Relaxed surfaces of In2V2O7 (C2/m)

Miller indices refer to the conventional cell with roughly a = 6.4 Å, b = 9.3 Å, c = 5.2 Å, beta = 99.8°. A slab's termination, or an adsorbate's site, needn't be the most stable one. Unless it was free, the lattice is the bulk crystal's, which may come from another functional.

A (010) slab with H2O added as an adsorbate (2 H, 8 In, 29 O and 8 V atoms), relaxed in r2SCAN+U with the first 16 atoms held:
47
Lattice="-4.0234 6.2556 0 -6.2598 -6.2556 0 0 0 22.5374" pbc="T T F"
In -9.932 -0.159 5.636
In -4.78 -0.162 5.637
O -8.108 1.531 6.284
O -2.967 1.527 6.288
O -6.353 -1.942 6.367
O -5.235 4.318 6.369
V -7.086 -1.804 7.807
V -1.949 -1.813 7.809
O -8.413 -0.593 7.817
O -3.267 -0.597 7.822
O -5.991 0.383 7.755
O -0.844 0.399 7.757
V -7.49 1.319 7.759
V -2.345 1.327 7.763
O -7.919 -3.279 8.097
O -6.793 2.965 8.097
O -6.005 -1.835 9.226
O -8.556 1.519 9.219
O -3.429 1.529 9.211
O -4.874 4.41 9.215
In -9.826 -0.173 9.447
In -4.693 -0.158 9.448
In -5.249 -3.293 10.596
In -4.131 2.967 10.616
O -6.56 -4.967 10.818
O -3.951 -1.62 10.8
O -9.147 -1.573 10.884
O -5.426 1.261 10.872
O -2.214 -0.174 11.952
O -7.37 -0.129 12.04
O -3.844 -3.715 12.247
V -1.39 1.302 12.216
O -2.656 2.527 12.155
O -6.514 -2.699 12.283
V -8.04 -1.811 12.321
V -2.919 -1.824 12.273
V -6.52 1.34 12.284
O -5.476 3.494 12.26
O -6.921 -5.052 13.684
O -5.799 1.235 13.741
O -8.617 -1.698 13.814
O -3.55 -1.568 13.76
In -5.361 -3.263 14.39
H -3.428 0.065 14.673
H -2.16 0.929 14.849
In -4.414 2.951 14.773
O -3.106 0.895 15.074

A (010) slab with NH3 added as an adsorbate (3 H, 8 In, 1 N, 28 O and 8 V atoms), relaxed in r2SCAN+U with the first 16 atoms held:
48
Lattice="-4.0234 6.2556 0 -6.2598 -6.2556 0 0 0 22.5374" pbc="T T F"
In -9.932 -0.159 5.636
In -4.78 -0.162 5.637
O -8.108 1.531 6.284
O -2.967 1.527 6.288
O -6.353 -1.942 6.367
O -5.235 4.318 6.369
V -7.086 -1.804 7.807
V -1.949 -1.813 7.809
O -8.413 -0.593 7.817
O -3.267 -0.597 7.822
O -5.991 0.383 7.755
O -0.844 0.399 7.757
V -7.49 1.319 7.759
V -2.345 1.327 7.763
O -7.919 -3.279 8.097
O -6.793 2.965 8.097
O -6.004 -1.83 9.225
O -8.554 1.517 9.219
O -3.433 1.532 9.207
O -4.883 4.408 9.223
In -9.83 -0.173 9.439
In -4.691 -0.157 9.455
In -5.244 -3.284 10.587
In -4.143 2.954 10.627
O -6.573 -4.945 10.787
O -3.919 -1.627 10.785
O -9.146 -1.592 10.858
O -5.393 1.233 10.916
O -2.145 -0.228 11.962
O -7.425 -0.091 12.003
O -2.631 2.514 12.144
V -1.376 1.273 12.198
O -3.867 -3.694 12.256
O -6.498 -2.622 12.267
V -2.926 -1.855 12.282
V -8.033 -1.767 12.285
V -6.527 1.363 12.312
O -5.476 3.432 12.321
O -6.838 -5.041 13.63
O -3.592 -1.552 13.735
O -8.663 -1.679 13.782
O -5.898 1.194 13.784
In -5.391 -3.205 14.36
In -3.956 2.854 14.626
H -0.698 -0.497 14.769
H -2.081 -1.287 15.131
N -5.1 4.972 15.297
H -4.945 5.169 16.278

A (010) slab (8 In, 28 O and 8 V atoms), relaxed in r2SCAN+U with the first 16 atoms held:
44
Lattice="-4.0234 6.2556 0 -6.2598 -6.2556 0 0 0 22.5374" pbc="T T F"
In -9.932 -0.159 5.636
In -4.78 -0.162 5.637
O -8.108 1.531 6.284
O -2.967 1.527 6.288
O -6.353 -1.942 6.367
O -5.235 4.318 6.369
V -7.086 -1.804 7.807
V -1.949 -1.813 7.809
O -8.413 -0.593 7.817
O -3.267 -0.597 7.822
O -5.991 0.383 7.755
O -0.844 0.399 7.757
V -7.49 1.319 7.759
V -2.345 1.327 7.763
O -7.919 -3.279 8.097
O -6.793 2.965 8.097
O -6 -1.841 9.223
O -8.56 1.522 9.217
O -3.417 1.522 9.219
O -4.885 4.417 9.223
In -9.833 -0.163 9.446
In -4.69 -0.164 9.449
In -5.25 -3.293 10.605
In -4.132 2.965 10.605
O -6.562 -4.968 10.829
O -9.118 -1.604 10.834
O -3.978 -1.606 10.836
O -5.441 1.289 10.829
O -7.352 -0.155 11.958
O -2.217 -0.158 11.959
O -3.83 -3.724 12.235
V -6.525 1.323 12.246
V -1.389 1.32 12.244
O -2.712 2.534 12.231
O -6.549 -2.738 12.295
V -8.046 -1.802 12.29
V -2.909 -1.806 12.294
O -5.434 3.515 12.298
O -6.915 -5.066 13.684
O -5.79 1.189 13.686
O -8.669 -1.597 13.764
O -3.533 -1.599 13.768
In -5.341 -3.29 14.415
In -4.222 2.971 14.415
